Relaxed crystal structures

Cd(NO3)(OH)·H2O (Pbca), relaxed in HSE06+D3:
{"group": "Pbca", "cell": {"a": 6.963, "b": 13.751, "c": 8.771}, "sites": [["Cd", "8c", 0.158, 0.2432, 0.0048], ["N", "8c", 0.1351, 0.0831, 0.2526], ["H", "8c", 0.0785, 0.6069, 0.9367], ["H", "8c", 0.0923, 0.6668, 0.7343], ["H", "8c", 0.0995, 0.5878, 0.6042], ["O", "8c", 0.0874, 0.6746, 0.909], ["O", "8c", 0.0951, 0.6579, 0.6192], ["O", "8c", 0.1165, 0.0459, 0.1256], ["O", "8c", 0.1182, 0.0379, 0.3714], ["O", "8c", 0.174, 0.1735, 0.2581]]}

ZnBeSi2N4 (I-4), relaxed in HSE06+D3:
{"group": "I-4", "cell": {"a": 4.203, "c": 8.188}, "sites": [["Zn", "2a", 0, 0, 0], ["Be", "2c", 0, 0.5, 0.25], ["Si", "2b", 0, 0, 0.5], ["Si", "2d", 0, 0.5, 0.75], ["N", "8g", 0.2203, 0.2301, 0.634]]}

ZnBeSi2N4 (Pc), relaxed in HSE06+D3:
{"group": "Pn", "cell": {"a": 5.946, "b": 5.074, "c": 4.803, "beta": 90}, "sites": [["Zn", "2a", 0.625, 0.8338, 0], ["Be", "2a", 0.8738, 0.3394, 0.0015], ["Si", "2a", 0.1257, 0.8209, 0.0003], ["Si", "2a", 0.3752, 0.3362, -0.0001], ["N", "2a", 0.1219, 0.7925, 0.3613], ["N", "2a", 0.6318, 0.845, 0.4178], ["N", "2a", 0.3988, 0.3437, 0.3608], ["N", "2a", 0.8513, 0.3495, 0.3654]]}

MgGa2SiN4 (I-42m), relaxed in HSE06+D3:
{"group": "I-42m", "cell": {"a": 4.504, "c": 8.42}, "sites": [["Mg", "2a", 0, 0, 0], ["Ga", "4d", 0, 0.5, 0.25], ["Si", "2b", 0, 0, 0.5], ["N", "8i", 0.2216, 0.2216, 0.3793]]}

MgZrN2 (I41/amd), relaxed in HSE06+D3:
{"group": "I4_1/amd", "origin": 2, "cell": {"a": 4.403, "c": 9.049}, "sites": [["Mg", "4a", 0, 0.75, 0.125], ["Zr", "4b", 0, 0.25, 0.375], ["N", "8e", 0, 0.25, 0.1339]]}

Ga3SiCN3 (Pm), relaxed in HSE06+D3:
{"group": "Pm", "cell": {"a": 5.097, "b": 3.123, "c": 5.416, "beta": 90.34}, "sites": [["Ga", "1a", 0, 0, 0], ["Ga", "1a", 0.4949, 0, 0.6671], ["Ga", "1b", 0.5003, 0.5, 0.1747], ["Si", "1b", 0.9969, 0.5, 0.5006], ["C", "1a", 0.8829, 0, 0.65], ["N", "1a", 0.3809, 0, 0.006], ["N", "1b", 0.345, 0.5, 0.5006], ["N", "1b", 0.8842, 0.5, 0.1902]]}

Ga3SiCN3 (Pmn21), relaxed in HSE06+D3:
{"group": "Pmn2_1", "cell": {"a": 3.122, "b": 10.849, "c": 5.102}, "sites": [["Si", "2a", 0, 0.0413, 0.998], ["C", "2a", 0, 0.0303, 0.3648], ["Ga", "2a", 0, 0.2006, 0.5114], ["N", "2a", 0, 0.1991, 0.8987], ["Ga", "2a", 0, 0.5417, 0.0216], ["N", "2a", 0, 0.5453, 0.3997], ["Ga", "2a", 0, 0.7126, 0.5216], ["N", "2a", 0, 0.7085, 0.8995]]}

Ba2TaN3 (C2/c), relaxed in HSE06+D3:
{"group": "C2/c", "cell": {"a": 6.061, "b": 11.666, "c": 13.086, "beta": 91.66}, "sites": [["Ba", "8f", 0.2432, 0.1157, 0.4246], ["Ba", "8f", 0.2429, 0.1988, 0.8571], ["Ta", "8f", 0.2377, 0.4993, 0.3338], ["N", "4e", 0, 0.0085, 0.25], ["N", "4e", 0, 0.5714, 0.25], ["N", "8f", 0.184, 0.3432, 0.3697], ["N", "8f", 0.2225, 0.0908, 0.0476]]}

ZnSiN2 (Pna21), relaxed in HSE06+D3:
{"group": "Pna2_1", "cell": {"a": 5.197, "b": 6.215, "c": 4.982}, "sites": [["Zn", "4a", 0.0834, 0.1241, 0], ["Si", "4a", 0.0728, 0.6253, 0.0011], ["N", "4a", 0.0554, 0.599, 0.3476], ["N", "4a", 0.1073, 0.1517, 0.4058]]}

BeSiN2 (Pna21), relaxed in HSE06+D3:
{"group": "Pna2_1", "cell": {"a": 4.925, "b": 5.683, "c": 4.622}, "sites": [["Be", "4a", 0.0828, 0.1252, 0], ["Si", "4a", 0.0859, 0.625, 0.0006], ["N", "4a", 0.0802, 0.6232, 0.6245], ["N", "4a", 0.0833, 0.127, 0.6218]]}

MgGa2SiN4 (Pmn21), relaxed in HSE06+D3:
{"group": "Pmn2_1", "cell": {"a": 6.355, "b": 5.342, "c": 5.044}, "sites": [["Ga", "4b", 0.2517, 0.3298, 0], ["Mg", "2a", 0, 0.8397, -0.0074], ["Si", "2a", 0, 0.178, 0.5015], ["N", "2a", 0, 0.864, 0.4047], ["N", "2a", 0, 0.1962, 0.8452], ["N", "4b", 0.223, 0.3278, 0.3825]]}
